Relaxed structures: NaLuRuH6

In NaLuRuH6, one Lu atom in 4 was replaced by Sc, Y or Hf. All runs used one cell of 36 atoms, in which the atoms and the lattice relaxed.

NaLuRuH6 (F-43m), relaxed in PBEsol (VASP):
{"group": "F-43m", "cell": {"a": 6.84}, "sites": [["H", "24g", 0.0019, 0.25, 0.25], ["Lu", "4b", 0, 0, 0.5], ["Na", "4a", 0, 0, 0], ["Ru", "4c", 0.25, 0.25, 0.25]]}

NaLuRuH6 (F-43m), relaxed in HSE06 (VASP):
{"group": "F-43m", "cell": {"a": 6.9}, "sites": [["H", "24g", 0.0046, 0.25, 0.25], ["Lu", "4b", 0, 0, 0.5], ["Na", "4a", 0, 0, 0], ["Ru", "4c", 0.25, 0.25, 0.25]]}

Sc substituting for Lu in NaLuRuH6 (F-43m), 1 in 4, relaxed in r2SCAN (VASP):
{"group": "P-43m", "cell": {"a": 6.848}, "sites": [["H", "12i", 0.005, 0.2515, 0.2515], ["H", "12i", 0.2531, 0.2531, 0.4991], ["Lu", "3d", 0, 0, 0.5], ["Na", "1a", 0, 0, 0], ["Na", "3c", 0, 0.5, 0.5], ["Ru", "4e", 0.2526, 0.2526, 0.2526], ["Sc", "1b", 0.5, 0.5, 0.5]]}

Sc substituting for Lu in NaLuRuH6 (F-43m), 1 in 4, relaxed in PBEsol (VASP):
{"group": "P-43m", "cell": {"a": 6.801}, "sites": [["H", "12i", 0.0028, 0.2515, 0.2515], ["H", "12i", 0.2535, 0.2535, 0.5016], ["Lu", "3d", 0, 0, 0.5], ["Na", "1a", 0, 0, 0], ["Na", "3c", 0, 0.5, 0.5], ["Ru", "4e", 0.2527, 0.2527, 0.2527], ["Sc", "1b", 0.5, 0.5, 0.5]]}

Sc substituting for Lu in NaLuRuH6 (F-43m), 1 in 4, relaxed in HSE06 (VASP):
{"group": "P-43m", "cell": {"a": 6.855}, "sites": [["H", "12i", 0.0057, 0.2517, 0.2517], ["H", "12i", 0.2543, 0.2543, 0.4992], ["Lu", "3d", 0, 0, 0.5], ["Na", "1a", 0, 0, 0], ["Na", "3c", 0, 0.5, 0.5], ["Ru", "4e", 0.2531, 0.2531, 0.2531], ["Sc", "1b", 0.5, 0.5, 0.5]]}

Y substituting for Lu in NaLuRuH6 (F-43m), 1 in 4, relaxed in r2SCAN (VASP):
{"group": "P-43m", "cell": {"a": 6.913}, "sites": [["H", "12i", 0.0037, 0.2488, 0.2488], ["H", "12i", 0.2469, 0.2469, 0.4938], ["Lu", "3d", 0, 0, 0.5], ["Na", "1a", 0, 0, 0], ["Na", "3c", 0, 0.5, 0.5], ["Ru", "4e", 0.2483, 0.2483, 0.2483], ["Y", "1b", 0.5, 0.5, 0.5]]}

Y substituting for Lu in NaLuRuH6 (F-43m), 1 in 4, relaxed in PBEsol (VASP):
{"group": "P-43m", "cell": {"a": 6.863}, "sites": [["H", "12i", 0.0014, 0.2488, 0.2488], ["H", "12i", 0.247, 0.247, 0.496], ["Lu", "3d", 0, 0, 0.5], ["Na", "1a", 0, 0, 0], ["Na", "3c", 0, 0.5, 0.5], ["Ru", "4e", 0.2484, 0.2484, 0.2484], ["Y", "1b", 0.5, 0.5, 0.5]]}

Y substituting for Lu in NaLuRuH6 (F-43m), 1 in 4, relaxed in HSE06 (VASP):
{"group": "P-43m", "cell": {"a": 6.919}, "sites": [["H", "12i", 0.0042, 0.2491, 0.2491], ["H", "12i", 0.2479, 0.2479, 0.4939], ["Lu", "3d", 0, 0, 0.5], ["Na", "1a", 0, 0, 0], ["Na", "3c", 0, 0.5, 0.5], ["Ru", "4e", 0.2487, 0.2487, 0.2487], ["Y", "1b", 0.5, 0.5, 0.5]]}

Hf substituting for Lu in NaLuRuH6 (F-43m), 1 in 4, spin-polarized, relaxed in r2SCAN (VASP):
{"group": "P-43m", "cell": {"a": 6.824}, "sites": [["H", "12i", 0.0074, 0.2532, 0.2532], ["H", "12i", 0.2601, 0.2601, 0.5056], ["Hf", "1b", 0.5, 0.5, 0.5], ["Lu", "3d", 0, 0, 0.5], ["Na", "1a", 0, 0, 0], ["Na", "3c", 0, 0.5, 0.5], ["Ru", "4e", 0.2576, 0.2576, 0.2576]]}

Hf substituting for Lu in NaLuRuH6 (F-43m), 1 in 4, spin-polarized, relaxed in PBEsol (VASP):
{"group": "P-43m", "cell": {"a": 6.782}, "sites": [["H", "12i", 0.0052, 0.2529, 0.2529], ["H", "12i", 0.2599, 0.2599, 0.5081], ["Hf", "1b", 0.5, 0.5, 0.5], ["Lu", "3d", 0, 0, 0.5], ["Na", "1a", 0, 0, 0], ["Na", "3c", 0, 0.5, 0.5], ["Ru", "4e", 0.2574, 0.2574, 0.2574]]}

Hf substituting for Lu in NaLuRuH6 (F-43m), 1 in 4, spin-polarized, relaxed in HSE06 (VASP):
{"group": "P-43m", "cell": {"a": 6.83}, "sites": [["H", "12i", 0.0082, 0.2533, 0.2533], ["H", "12i", 0.2614, 0.2614, 0.5056], ["Hf", "1b", 0.5, 0.5, 0.5], ["Lu", "3d", 0, 0, 0.5], ["Na", "1a", 0, 0, 0], ["Na", "3c", 0, 0.5, 0.5], ["Ru", "4e", 0.2579, 0.2579, 0.2579]]}
